Relaxed point defects in BaTe (R-3m)

Each is one defect in a periodic cell, named by the atoms that it adds and removes. Nearby atoms may have rearranged, and its site needn't be the most stable one. Unless it was free, the lattice is the bulk crystal's, which may come from another functional.

One Te vacancy (Ba36Te35, charge +2), relaxed in r2SCAN+rVV10:
71
Lattice="-9.7694 0 0 -4.8847 -8.4605 0 -4.8847 -2.8202 37.572" pbc="T T T"
Te -7.328 -4.229 0
Te -2.443 -4.229 0.001
Te -4.885 0 -0.001
Ba -4.882 -2.816 2.187
Ba -12.051 -6.956 2.272
Ba -7.48 -6.954 2.266
Ba -9.764 -2.997 2.264
Te -14.638 -8.444 3.871
Te -9.753 -8.428 4.306
Te -12.183 -4.22 4.303
Te -7.31 -4.212 4.299
Ba -9.752 -5.625 6.546
Ba -4.871 -5.629 6.456
Ba -7.312 -1.396 6.459
Ba -2.438 -1.402 6.47
Te -14.653 -8.461 8.403
Te -9.775 -8.486 8.506
Te -12.237 -4.222 8.505
Te -7.307 -4.219 8.505
Ba -12.219 -7.053 10.621
Ba -7.316 -7.048 10.62
Ba -9.764 -2.81 10.619
Ba -4.881 -2.816 10.644
Te -4.887 -5.652 12.61
Te -9.775 -5.644 12.587
Te -7.337 -1.409 12.61
Te -2.437 -1.407 12.608
Ba -14.651 -8.458 14.715
Ba -9.766 -8.455 14.706
Ba -12.206 -4.229 14.707
Ba -7.326 -4.229 14.708
Te -12.21 -7.05 16.727
Te -7.328 -7.05 16.728
Te -9.769 -2.821 16.728
Te -4.883 -2.819 16.722
Ba -9.769 -5.64 18.787
Ba -4.885 -5.64 18.786
Ba -7.327 -1.41 18.787
Ba -2.443 -1.41 18.787
Te -9.77 -8.459 20.846
Te -12.212 -4.231 20.846
Te -7.329 -4.23 20.846
Te -14.655 -8.461 20.851
Ba -12.212 -7.05 22.866
Ba -7.333 -7.051 22.867
Ba -9.773 -2.825 22.868
Ba -4.887 -2.822 22.859
Te -17.103 -9.871 24.967
Te -12.201 -9.871 24.965
Te -14.651 -5.628 24.965
Te -9.764 -5.636 24.987
Ba -14.658 -8.463 26.93
Ba -9.775 -8.468 26.956
Ba -12.222 -4.232 26.955
Ba -7.32 -4.227 26.953
Te -12.233 -7.061 29.069
Te -7.303 -7.057 29.069
Te -9.764 -2.793 29.069
Te -4.885 -2.818 29.171
Ba -9.787 -5.654 31.027
Ba -17.101 -9.877 31.105
Ba -12.226 -9.883 31.115
Ba -14.669 -5.65 31.118
Te -12.232 -7.067 33.277
Te -7.357 -7.059 33.27
Te -9.786 -2.851 33.268
Te -4.902 -2.836 33.705
Ba -9.775 -8.283 35.311
Ba -12.06 -4.324 35.309
Ba -7.487 -4.323 35.303
Ba -14.659 -8.462 35.388

One Te vacancy (Ba36Te35, charge +1, atomic moments summing to 0.2 μB), relaxed in r2SCAN+rVV10:
71
Lattice="-9.7694 0 0 -4.8847 -8.4605 0 -4.8847 -2.8202 37.572" pbc="T T T"
Te -9.77 -8.459 0.001
Te -7.328 -4.228 0.001
Te -2.444 -4.229 0.001
Ba -12.146 -7.011 2.198
Ba -7.38 -7.016 2.179
Ba -9.768 -2.876 2.173
Ba -4.882 -2.817 2.15
Te -14.638 -8.442 4.089
Te -9.748 -8.426 4.267
Te -12.177 -4.219 4.266
Te -7.32 -4.217 4.263
Ba -4.868 -5.624 6.41
Ba -7.31 -1.394 6.412
Ba -2.425 -1.394 6.419
Ba -9.749 -5.623 6.464
Te -14.646 -8.455 8.449
Te -9.768 -8.47 8.503
Te -12.22 -4.223 8.503
Te -7.31 -4.22 8.504
Ba -12.211 -7.048 10.592
Ba -7.32 -7.048 10.587
Ba -9.765 -2.814 10.587
Ba -4.881 -2.817 10.602
Te -9.769 -5.641 12.603
Te -4.886 -5.647 12.614
Te -7.334 -1.408 12.613
Te -2.439 -1.408 12.611
Ba -14.653 -8.459 14.692
Ba -9.768 -8.461 14.687
Ba -12.211 -4.228 14.687
Ba -7.326 -4.228 14.688
Te -12.21 -7.049 16.727
Te -7.328 -7.049 16.727
Te -9.769 -2.821 16.728
Te -4.885 -2.82 16.727
Ba -9.769 -5.64 18.787
Ba -4.885 -5.64 18.787
Ba -7.327 -1.41 18.787
Ba -2.442 -1.41 18.787
Te -14.654 -8.46 20.847
Te -9.77 -8.459 20.846
Te -12.211 -4.231 20.847
Te -7.328 -4.23 20.847
Ba -12.213 -7.052 22.886
Ba -7.328 -7.052 22.887
Ba -9.771 -2.819 22.888
Ba -4.885 -2.82 22.882
Te -17.102 -9.873 24.963
Te -12.206 -9.871 24.961
Te -14.652 -5.634 24.96
Te -9.77 -5.639 24.971
Ba -14.659 -8.464 26.972
Ba -9.774 -8.466 26.988
Ba -12.219 -4.232 26.987
Ba -7.327 -4.231 26.982
Te -12.229 -7.06 29.069
Te -7.319 -7.057 29.072
Te -9.772 -2.81 29.072
Te -4.892 -2.824 29.126
Ba -9.79 -5.657 31.111
Ba -17.115 -9.885 31.155
Ba -12.229 -9.885 31.162
Ba -14.671 -5.655 31.164
Te -12.22 -7.062 33.311
Te -7.362 -7.061 33.309
Te -9.791 -2.852 33.307
Te -4.901 -2.836 33.483
Ba -14.657 -8.461 35.424
Ba -9.773 -8.402 35.401
Ba -12.16 -4.262 35.395
Ba -7.393 -4.267 35.376

One Ba vacancy (Ba35Te36, charge -2), loosely relaxed in r2SCAN+rVV10:
71
Lattice="-9.7694 0 0 -4.8847 -8.4605 0 -4.8847 -2.8202 37.572" pbc="T T T"
Te -7.252 -4.184 0.049
Te -2.51 -4.176 0.049
Te -4.872 -0.087 0.048
Ba -12.193 -7.044 1.987
Ba -7.368 -7.043 1.973
Ba -9.78 -2.867 1.972
Ba -4.897 -2.833 2.108
Te -14.674 -8.478 4.232
Te -9.795 -8.439 4.308
Te -12.202 -4.27 4.305
Te -7.372 -4.26 4.31
Ba -9.771 -5.639 6.336
Ba -4.886 -5.646 6.296
Ba -7.335 -1.406 6.297
Ba -2.436 -1.406 6.296
Te -14.65 -8.456 8.519
Te -9.767 -8.466 8.534
Te -12.219 -4.22 8.535
Te -7.314 -4.222 8.532
Ba -12.219 -7.055 10.519
Ba -7.333 -7.055 10.517
Ba -9.776 -2.824 10.517
Ba -4.891 -2.823 10.527
Te -9.771 -5.64 12.628
Te -4.886 -5.643 12.634
Te -7.331 -1.407 12.634
Te -2.44 -1.407 12.637
Ba -14.655 -8.462 14.659
Ba -9.772 -8.461 14.657
Ba -12.213 -4.232 14.657
Ba -7.331 -4.232 14.655
Te -12.211 -7.05 16.729
Te -7.326 -7.049 16.728
Te -9.769 -2.82 16.729
Te -4.885 -2.82 16.729
Ba -17.094 -9.869 18.798
Ba -12.211 -9.869 18.799
Ba -14.653 -5.641 18.799
Ba -9.768 -5.64 18.795
Te -14.655 -8.463 20.838
Te -9.772 -8.46 20.83
Te -12.211 -4.236 20.829
Te -7.333 -4.236 20.829
Ba -12.202 -7.046 22.943
Ba -7.328 -7.049 22.942
Ba -9.767 -2.823 22.943
Ba -4.882 -2.82 22.925
Te -17.114 -9.885 24.918
Te -12.205 -9.883 24.918
Te -14.659 -5.634 24.918
Te -9.769 -5.644 24.946
Ba -14.651 -8.46 27.038
Ba -9.768 -8.47 27.091
Ba -12.218 -4.227 27.09
Ba -7.309 -4.222 27.089
Te -12.252 -7.078 29.013
Te -7.306 -7.079 29.012
Te -9.779 -2.797 29.012
Te -4.893 -2.832 29.095
Ba -9.777 -5.651 31.213
Ba -17.076 -9.866 31.325
Ba -12.245 -9.862 31.339
Ba -14.658 -5.686 31.341
Te -12.138 -7.007 33.264
Te -7.388 -7.001 33.262
Te -9.756 -2.901 33.262
Te -4.869 -2.812 33.326
Ba -9.754 -8.405 35.438
Ba -12.155 -4.241 35.438
Ba -7.35 -4.243 35.438
Te -19.522 -11.27 37.556

One Ba vacancy (Ba35Te36, charge -1, atomic moments summing to 0.6 μB), relaxed in r2SCAN+rVV10:
71
Lattice="-9.7694 0 0 -4.8847 -8.4605 0 -4.8847 -2.8202 37.572" pbc="T T T"
Te -7.277 -4.201 0.015
Te -2.495 -4.191 0.014
Te -4.876 -0.065 0.011
Ba -7.358 -7.052 1.992
Ba -12.204 -7.05 1.992
Ba -9.783 -2.855 1.991
Ba -4.898 -2.832 2.093
Te -14.665 -8.473 4.22
Te -7.361 -4.254 4.249
Te -9.784 -8.444 4.255
Te -12.202 -4.256 4.257
Ba -9.766 -5.637 6.333
Ba -4.883 -5.646 6.303
Ba -7.331 -1.404 6.304
Ba -2.434 -1.402 6.306
Te -14.652 -8.457 8.489
Te -9.77 -8.465 8.488
Te -12.217 -4.226 8.489
Te -7.319 -4.225 8.484
Ba -12.214 -7.053 10.516
Ba -7.335 -7.051 10.514
Ba -9.773 -2.826 10.515
Ba -4.891 -2.822 10.516
Te -9.772 -5.641 12.607
Te -4.886 -5.639 12.604
Te -7.328 -1.411 12.605
Te -2.446 -1.411 12.603
Ba -14.656 -8.462 14.653
Ba -9.772 -8.461 14.656
Ba -12.212 -4.232 14.656
Ba -7.33 -4.231 14.655
Te -12.213 -7.051 16.725
Te -7.326 -7.051 16.724
Te -9.769 -2.819 16.726
Te -4.885 -2.82 16.725
Ba -17.096 -9.871 18.798
Ba -14.654 -5.641 18.798
Ba -9.769 -5.641 18.797
Ba -7.327 -1.41 18.798
Te -14.655 -8.463 20.849
Te -9.771 -8.463 20.847
Te -12.213 -4.233 20.847
Te -7.33 -4.233 20.847
Ba -12.206 -7.049 22.94
Ba -7.328 -7.05 22.942
Ba -9.768 -2.822 22.942
Ba -4.882 -2.82 22.934
Te -17.103 -9.878 24.964
Te -12.206 -9.876 24.96
Te -14.653 -5.638 24.96
Te -9.772 -5.644 24.979
Ba -14.652 -8.463 27.055
Ba -9.768 -8.472 27.09
Ba -12.219 -4.226 27.09
Ba -7.311 -4.223 27.085
Te -12.241 -7.072 29.08
Te -7.31 -7.069 29.072
Te -9.772 -2.805 29.073
Te -4.891 -2.83 29.123
Ba -9.778 -5.652 31.221
Ba -17.089 -9.871 31.313
Ba -12.231 -9.873 31.315
Ba -14.662 -5.665 31.316
Te -12.16 -7.022 33.304
Te -7.374 -7.013 33.304
Te -9.759 -2.882 33.306
Te -4.873 -2.813 33.334
Ba -9.756 -8.432 35.444
Ba -12.182 -4.234 35.443
Ba -7.33 -4.235 35.443
Te -19.528 -11.274 37.559

One interstitial Te atom (Ba36Te37, charge -2), relaxed in r2SCAN+rVV10:
73
Lattice="-9.7694 0 0 -4.8847 -8.4605 0 -4.8847 -2.8202 37.572" pbc="T T T"
Te -9.809 -5.674 1.951
Ba -12.48 -7.17 2.13
Ba -7.12 -7.158 2.128
Ba -4.88 -2.812 2.117
Ba -9.726 -2.599 2.12
Te -7.153 -4.144 4.339
Te -9.787 -8.662 4.358
Te -12.397 -4.146 4.353
Te -14.679 -8.491 4.469
Ba -9.758 -5.629 5.994
Ba -4.876 -5.608 6.422
Ba -7.288 -1.424 6.419
Ba -2.485 -1.434 6.409
Te -14.643 -8.456 8.61
Te -9.758 -8.399 8.552
Te -12.157 -4.248 8.553
Te -7.353 -4.244 8.554
Ba -12.198 -7.045 10.527
Ba -7.334 -7.048 10.529
Ba -9.769 -2.828 10.53
Ba -4.883 -2.82 10.497
Te -9.756 -5.628 12.674
Te -4.872 -5.623 12.654
Te -7.308 -1.404 12.654
Te -2.441 -1.406 12.654
Ba -14.651 -8.458 14.633
Ba -9.766 -8.459 14.646
Ba -12.21 -4.227 14.647
Ba -7.317 -4.224 14.646
Te -12.208 -7.047 16.736
Te -7.319 -7.046 16.735
Te -9.763 -2.811 16.736
Te -4.877 -2.813 16.745
Ba -12.213 -9.868 18.769
Ba -7.324 -9.868 18.769
Ba -9.769 -5.638 18.764
Ba -4.884 -5.64 18.769
Te -14.657 -8.461 20.829
Te -9.773 -8.459 20.825
Te -12.213 -4.231 20.826
Te -7.331 -4.231 20.826
Ba -12.213 -7.05 22.893
Ba -7.331 -7.05 22.893
Ba -9.772 -2.821 22.894
Ba -4.887 -2.82 22.891
Te -17.105 -9.875 24.905
Te -12.221 -9.874 24.903
Te -14.662 -5.647 24.903
Te -9.778 -5.646 24.905
Ba -14.656 -8.459 27.017
Ba -9.772 -8.46 27.015
Ba -12.216 -4.227 27.015
Ba -7.325 -4.227 27.014
Te -12.22 -7.053 28.997
Te -7.344 -7.051 28.995
Te -9.779 -2.834 28.992
Te -4.895 -2.823 28.991
Ba -17.096 -9.868 31.209
Ba -12.227 -9.869 31.208
Ba -14.663 -5.65 31.212
Ba -9.778 -5.647 31.238
Te -12.245 -7.062 33.237
Te -7.27 -7.066 33.241
Te -9.76 -2.751 33.237
Te -4.876 -2.804 33.185
Ba -9.772 -8.42 35.371
Ba -12.185 -4.237 35.369
Ba -7.362 -4.245 35.379
Ba -14.644 -8.448 35.924
Te -7.576 -6.928 37.427
Te -9.788 -3.097 37.417
Te -4.91 -2.834 37.365
Te -11.994 -6.919 37.462

One interstitial Te atom (Ba36Te37, charge -1, atomic moments summing to 0.6 μB), loosely relaxed in r2SCAN+rVV10:
73
Lattice="-9.7694 0 0 -4.8847 -8.4605 0 -4.8847 -2.8202 37.572" pbc="T T T"
Te -9.832 -5.741 1.971
Ba -7.084 -7.17 2.14
Ba -4.889 -2.818 2.124
Ba -9.757 -2.615 2.077
Ba -12.533 -7.213 2.176
Te -9.784 -8.649 4.35
Te -12.321 -4.198 4.303
Te -7.25 -4.2 4.293
Te -14.692 -8.521 4.461
Ba -9.765 -5.659 6.199
Ba -4.883 -5.61 6.409
Ba -7.298 -1.444 6.419
Ba -2.48 -1.448 6.424
Te -9.77 -8.429 8.542
Te -12.182 -4.251 8.534
Te -7.351 -4.249 8.525
Te -14.649 -8.454 8.571
Ba -12.21 -7.052 10.547
Ba -7.332 -7.053 10.545
Ba -9.772 -2.825 10.544
Ba -4.89 -2.826 10.529
Te -9.765 -5.636 12.645
Te -4.883 -5.633 12.637
Te -7.321 -1.412 12.636
Te -2.446 -1.412 12.632
Ba -14.654 -8.461 14.648
Ba -9.769 -8.46 14.655
Ba -12.212 -4.23 14.656
Ba -7.325 -4.229 14.656
Te -12.21 -7.049 16.728
Te -7.322 -7.049 16.728
Te -9.766 -2.815 16.728
Te -4.882 -2.816 16.732
Ba -12.212 -9.868 18.772
Ba -7.325 -9.868 18.772
Ba -9.768 -5.639 18.77
Ba -4.884 -5.639 18.772
Te -14.654 -8.457 20.831
Te -9.77 -8.459 20.83
Te -12.212 -4.228 20.83
Te -7.326 -4.228 20.83
Ba -12.21 -7.046 22.889
Ba -7.325 -7.046 22.888
Ba -9.768 -2.817 22.888
Ba -4.883 -2.817 22.891
Te -17.095 -9.868 24.921
Te -12.214 -9.867 24.921
Te -14.654 -5.641 24.922
Te -9.769 -5.639 24.92
Ba -14.652 -8.456 27.004
Ba -9.767 -8.456 27
Ba -12.209 -4.224 27.001
Ba -7.323 -4.224 27
Te -12.212 -7.048 29.022
Te -7.335 -7.045 29.02
Te -9.769 -2.827 29.023
Te -4.89 -2.82 29.006
Ba -17.095 -9.865 31.184
Ba -12.215 -9.866 31.184
Ba -14.658 -5.638 31.182
Ba -9.774 -5.639 31.208
Te -4.866 -2.8 33.219
Te -7.275 -7.054 33.26
Te -12.24 -7.049 33.259
Te -9.757 -2.749 33.267
Ba -9.759 -8.403 35.37
Ba -12.16 -4.215 35.374
Ba -7.349 -4.21 35.368
Ba -14.64 -8.398 35.653
Te -4.896 -2.827 37.368
Te -12.041 -6.931 37.462
Te -7.512 -6.913 37.45
Te -9.764 -2.931 37.503

One interstitial Ba atom (Ba37Te36, charge +2), relaxed in r2SCAN+rVV10:
73
Lattice="-9.7694 0 0 -4.8847 -8.4605 0 -4.8847 -2.8202 37.572" pbc="T T T"
Te -9.766 -8.429 0.067
Te -12.142 -4.287 0.068
Te -7.36 -4.297 0.068
Ba -12.581 -7.309 2.132
Ba -6.972 -7.348 2.123
Ba -9.762 -5.683 2.117
Ba -4.886 -2.863 2.124
Ba -9.769 -2.442 2.126
Te -9.772 -8.431 4.179
Te -12.143 -4.286 4.181
Te -7.365 -4.294 4.18
Te -14.646 -8.503 4.435
Ba -4.88 -5.64 6.531
Ba -7.292 -1.464 6.533
Ba -2.476 -1.454 6.528
Ba -9.759 -5.664 6.577
Te -14.666 -8.503 8.49
Te -9.782 -8.504 8.52
Te -12.233 -4.26 8.519
Te -7.327 -4.265 8.522
Ba -12.225 -7.078 10.665
Ba -7.321 -7.079 10.666
Ba -9.772 -2.837 10.667
Ba -4.888 -2.842 10.684
Te -9.782 -5.671 12.615
Te -4.895 -5.668 12.627
Te -7.341 -1.434 12.629
Te -2.449 -1.434 12.63
Ba -14.654 -8.47 14.747
Ba -9.771 -8.47 14.743
Ba -12.21 -4.244 14.742
Ba -7.331 -4.244 14.741
Te -12.214 -7.06 16.739
Te -7.33 -7.06 16.739
Te -9.773 -2.829 16.738
Te -4.888 -2.831 16.734
Ba -14.655 -5.645 18.814
Ba -9.77 -5.644 18.815
Ba -12.213 -1.416 18.814
Ba -7.328 -1.416 18.814
Te -14.656 -8.466 20.846
Te -9.772 -8.465 20.847
Te -12.214 -4.236 20.847
Te -7.328 -4.235 20.847
Ba -12.214 -7.056 22.878
Ba -7.328 -7.056 22.877
Ba -9.771 -2.826 22.877
Ba -4.887 -2.825 22.877
Te -17.093 -9.876 24.955
Te -12.21 -9.875 24.955
Te -14.652 -5.644 24.956
Te -9.766 -5.645 24.955
Ba -14.657 -8.472 26.946
Ba -9.772 -8.473 26.945
Ba -12.213 -4.243 26.946
Ba -7.332 -4.242 26.945
Te -12.214 -7.066 29.063
Te -7.326 -7.065 29.063
Te -9.772 -2.83 29.064
Te -4.885 -2.834 29.062
Ba -17.119 -9.908 31.078
Ba -12.22 -9.911 31.077
Ba -14.669 -5.669 31.076
Ba -9.784 -5.673 31.062
Te -12.212 -7.093 33.295
Te -7.351 -7.088 33.296
Te -9.785 -2.877 33.297
Te -4.898 -2.871 33.324
Ba -14.649 -8.493 35.241
Ba -9.762 -8.468 35.284
Ba -12.176 -4.286 35.285
Ba -7.355 -4.279 35.291
Te -14.638 -2.863 37.391

One interstitial Ba atom (Ba37Te36, charge +1, atomic moments summing to 0.3 μB), relaxed in r2SCAN+rVV10:
73
Lattice="-9.7694 0 0 -4.8847 -8.4605 0 -4.8847 -2.8202 37.572" pbc="T T T"
Te -9.758 -8.456 0.037
Te -12.151 -4.283 0.042
Te -7.385 -4.302 0.051
Ba -12.582 -7.272 2.125
Ba -6.952 -7.319 2.126
Ba -9.762 -5.683 2.122
Ba -4.903 -2.892 2.125
Ba -9.804 -2.421 2.125
Te -9.761 -8.456 4.217
Te -12.151 -4.284 4.213
Te -7.389 -4.295 4.201
Te -14.64 -8.493 4.452
Ba -9.765 -5.662 6.532
Ba -4.881 -5.626 6.456
Ba -7.288 -1.46 6.467
Ba -2.467 -1.454 6.487
Te -14.657 -8.487 8.5
Te -9.778 -8.498 8.534
Te -12.23 -4.256 8.531
Te -7.32 -4.253 8.523
Ba -12.226 -7.08 10.626
Ba -7.321 -7.079 10.624
Ba -9.772 -2.835 10.624
Ba -4.888 -2.843 10.646
Te -9.776 -5.666 12.62
Te -4.893 -5.667 12.638
Te -7.339 -1.434 12.638
Te -2.445 -1.432 12.636
Ba -14.658 -8.476 14.724
Ba -9.772 -8.475 14.716
Ba -12.212 -4.248 14.716
Ba -7.335 -4.249 14.718
Te -12.215 -7.064 16.742
Te -7.333 -7.064 16.744
Te -9.774 -2.834 16.744
Te -4.889 -2.833 16.739
Ba -14.657 -5.65 18.804
Ba -9.772 -5.651 18.807
Ba -12.215 -1.421 18.805
Ba -7.329 -1.421 18.805
Te -14.656 -8.471 20.846
Te -9.772 -8.471 20.847
Te -12.214 -4.24 20.847
Te -7.328 -4.24 20.847
Ba -12.212 -7.062 22.887
Ba -7.328 -7.062 22.887
Ba -9.77 -2.832 22.887
Ba -4.885 -2.831 22.887
Te -17.095 -9.883 24.948
Te -12.21 -9.881 24.947
Te -14.652 -5.651 24.946
Te -9.768 -5.652 24.949
Ba -14.656 -8.477 26.965
Ba -9.771 -8.478 26.968
Ba -12.213 -4.248 26.968
Ba -7.329 -4.247 26.965
Te -12.22 -7.074 29.057
Te -7.325 -7.071 29.053
Te -9.772 -2.834 29.051
Te -4.889 -2.842 29.053
Ba -17.117 -9.908 31.123
Ba -12.216 -9.91 31.126
Ba -14.667 -5.665 31.126
Ba -9.781 -5.673 31.104
Te -12.204 -7.08 33.293
Te -7.344 -7.082 33.287
Te -9.777 -2.866 33.283
Te -4.886 -2.852 33.311
Ba -14.643 -8.486 35.283
Ba -12.173 -4.281 35.35
Ba -7.348 -4.275 35.333
Ba -9.763 -8.451 35.359
Te -14.639 -2.854 37.373

Te in place of one Ba atom (Ba35Te37, charge +2), relaxed in r2SCAN+rVV10:
72
Lattice="-9.7694 0 0 -4.8847 -8.4605 0 -4.8847 -2.8202 37.572" pbc="T T T"
Ba -12.221 -7.069 2.15
Ba -7.339 -7.069 2.149
Ba -4.895 -2.845 2.134
Ba -9.781 -2.842 2.152
Te -14.647 -8.458 4.225
Te -9.762 -8.467 4.206
Te -12.209 -4.225 4.212
Te -7.315 -4.228 4.211
Ba -9.755 -5.63 6.377
Ba -4.87 -5.63 6.383
Ba -7.314 -1.399 6.382
Ba -2.428 -1.399 6.381
Te -14.65 -8.456 8.487
Te -9.763 -8.455 8.48
Te -12.205 -4.226 8.481
Te -7.321 -4.226 8.482
Ba -12.211 -7.051 10.543
Ba -7.326 -7.05 10.544
Ba -9.769 -2.82 10.543
Ba -4.883 -2.819 10.544
Te -9.769 -5.642 12.63
Te -4.884 -5.644 12.634
Te -7.329 -1.411 12.634
Te -2.439 -1.41 12.634
Ba -14.659 -8.469 14.658
Ba -9.772 -8.469 14.65
Ba -12.215 -4.236 14.651
Ba -7.33 -4.238 14.653
Te -12.197 -7.048 16.793
Te -7.336 -7.044 16.795
Te -9.764 -2.839 16.796
Te -4.879 -2.823 16.781
Ba -14.659 -5.655 18.764
Ba -9.776 -5.659 18.8
Ba -7.331 -1.42 18.767
Ba -2.446 -1.418 18.771
Te -14.647 -8.462 20.914
Te -9.762 -8.521 20.983
Te -12.248 -4.202 20.969
Te -7.294 -4.21 20.97
Ba -12.217 -7.052 22.896
Ba -7.326 -7.055 22.896
Ba -4.902 -2.86 22.949
Ba -9.778 -2.828 22.893
Te -9.761 -5.637 25.013
Te -16.853 -9.72 25.226
Te -12.454 -9.707 25.216
Te -14.636 -5.839 25.163
Te -14.667 -8.479 27.009
Ba -9.771 -8.455 27.05
Ba -12.205 -4.236 27.037
Ba -7.331 -4.246 27.04
Te -12.483 -7.212 28.866
Te -7.07 -7.233 28.892
Te -9.79 -2.424 28.853
Te -4.895 -2.84 29.058
Ba -17.123 -9.909 31.24
Ba -12.199 -9.904 31.236
Ba -9.775 -5.734 31.24
Ba -14.66 -5.646 31.239
Te -12.174 -7.055 33.214
Te -7.343 -7.053 33.217
Te -9.754 -2.92 33.165
Te -4.875 -2.831 33.3
Ba -14.646 -8.487 35.453
Ba -9.763 -8.483 35.497
Ba -7.313 -4.254 35.477
Ba -12.21 -4.25 35.479
Te -17.088 -7.089 37.501
Te -12.239 -7.085 37.495
Te -14.666 -2.855 37.536
Te -9.779 -2.839 37.486

Te in place of one Ba atom (Ba35Te37, charge -2), relaxed in r2SCAN+rVV10:
72
Lattice="-9.7694 0 0 -4.8847 -8.4605 0 -4.8847 -2.8202 37.572" pbc="T T T"
Te -2.947 -4.259 -0.003
Te -4.915 -0.254 0.039
Ba -7.49 -6.901 1.821
Ba -12.141 -6.993 1.899
Ba -9.931 -2.611 2.198
Ba -4.902 -2.696 2.352
Te -14.718 -8.218 4.273
Te -7.458 -4.085 4.29
Te -9.786 -8.283 4.353
Te -12.215 -4.149 4.359
Ba -4.941 -5.484 6.332
Ba -2.437 -1.265 6.334
Ba -7.373 -1.244 6.309
Ba -9.783 -5.529 6.378
Te -14.669 -8.356 8.546
Te -7.346 -4.123 8.547
Te -9.781 -8.392 8.555
Te -12.228 -4.144 8.552
Ba -12.227 -6.99 10.535
Ba -7.352 -6.981 10.534
Ba -9.794 -2.751 10.533
Ba -4.904 -2.763 10.536
Te -9.782 -5.594 12.633
Te -4.894 -5.603 12.633
Te -7.338 -1.372 12.63
Te -2.455 -1.369 12.629
Ba -14.664 -8.448 14.652
Ba -9.778 -8.446 14.652
Ba -12.222 -4.213 14.655
Ba -7.334 -4.215 14.655
Te -12.217 -7.057 16.708
Te -7.331 -7.058 16.71
Te -9.773 -2.826 16.71
Te -4.889 -2.825 16.712
Ba -14.655 -5.666 18.778
Ba -9.77 -5.666 18.773
Ba -12.21 -1.435 18.778
Ba -7.329 -1.436 18.778
Te -14.656 -8.504 20.798
Te -9.773 -8.502 20.79
Te -12.212 -4.276 20.79
Te -7.333 -4.277 20.79
Ba -12.199 -7.103 22.906
Ba -7.324 -7.106 22.905
Ba -9.763 -2.881 22.905
Ba -4.879 -2.876 22.889
Te -17.103 -9.952 24.867
Te -12.201 -9.951 24.868
Te -14.653 -5.701 24.87
Te -9.765 -5.714 24.895
Ba -9.748 -8.559 27.033
Ba -14.632 -8.546 26.988
Ba -12.204 -4.312 27.035
Ba -7.295 -4.308 27.036
Te -12.213 -7.179 28.944
Te -7.289 -7.177 28.941
Te -9.762 -2.897 28.952
Te -4.874 -2.928 29.021
Ba -14.622 -5.843 31.226
Ba -9.748 -5.761 31.158
Ba -17.04 -10.007 31.259
Ba -12.236 -10.015 31.268
Te -12.117 -7.164 33.171
Te -7.321 -7.13 33.173
Te -4.851 -3.052 33.206
Te -9.738 -3.037 33.25
Ba -9.675 -8.672 35.145
Ba -12.205 -4.409 35.441
Ba -7.305 -4.4 35.43
Te -14.495 -7.406 37.199
Te -9.781 -11.267 37.544
Te -11.482 -7.072 37.509

Te in place of one Ba atom (Ba35Te37, charge +1, atomic moments summing to 0.6 μB), relaxed in r2SCAN+rVV10:
72
Lattice="-9.7694 0 0 -4.8847 -8.4605 0 -4.8847 -2.8202 37.572" pbc="T T T"
Ba -12.224 -7.07 2.144
Ba -7.337 -7.072 2.137
Ba -9.781 -2.841 2.144
Ba -4.896 -2.841 2.136
Te -14.65 -8.468 4.244
Te -9.76 -8.472 4.228
Te -12.21 -4.236 4.242
Te -7.318 -4.242 4.23
Ba -9.755 -5.639 6.375
Ba -4.871 -5.639 6.38
Ba -7.311 -1.41 6.376
Ba -2.429 -1.409 6.379
Te -14.646 -8.464 8.498
Te -9.764 -8.462 8.495
Te -12.203 -4.234 8.498
Te -7.321 -4.232 8.496
Ba -12.208 -7.057 10.558
Ba -7.322 -7.056 10.557
Ba -9.764 -2.825 10.558
Ba -4.88 -2.825 10.558
Te -9.763 -5.646 12.63
Te -4.879 -5.649 12.633
Te -7.32 -1.417 12.633
Te -2.435 -1.414 12.633
Ba -14.642 -8.473 14.674
Ba -9.76 -8.469 14.671
Ba -12.202 -4.238 14.671
Ba -7.316 -4.241 14.671
Te -12.184 -7.054 16.767
Te -7.303 -7.061 16.762
Te -9.742 -2.842 16.767
Te -4.865 -2.825 16.76
Ba -14.628 -5.655 18.783
Ba -9.735 -5.67 18.795
Ba -12.181 -1.438 18.781
Ba -7.31 -1.421 18.787
Te -14.64 -8.466 20.881
Te -9.713 -8.531 20.912
Te -12.16 -4.26 20.912
Te -7.264 -4.232 20.917
Ba -12.171 -7.117 22.915
Ba -7.314 -7.059 22.912
Ba -4.814 -2.896 22.925
Ba -9.716 -2.819 22.924
Te -12.103 -9.93 24.951
Te -9.767 -5.636 24.986
Te -16.85 -9.738 25.204
Te -14.618 -5.895 25.151
Te -14.654 -8.49 26.984
Ba -9.788 -8.463 27.04
Ba -12.212 -4.247 27.031
Ba -7.341 -4.231 27.032
Te -12.548 -7.228 28.844
Te -9.833 -2.411 28.846
Te -7.496 -6.974 29.118
Te -4.89 -2.851 29.068
Ba -12.226 -9.891 31.189
Ba -17.174 -9.812 31.201
Ba -14.748 -5.657 31.196
Ba -9.843 -5.642 31.262
Te -12.232 -7.064 33.229
Te -9.79 -2.818 33.212
Te -7.39 -7.013 33.32
Te -4.904 -2.823 33.3
Ba -14.671 -8.463 35.458
Ba -9.781 -8.477 35.479
Ba -12.225 -4.232 35.451
Ba -7.33 -4.219 35.475
Te -12.235 -7.066 37.526
Te -9.795 -2.832 37.527
Te -7.338 -7.071 37.554
Te -14.66 -2.845 37.562
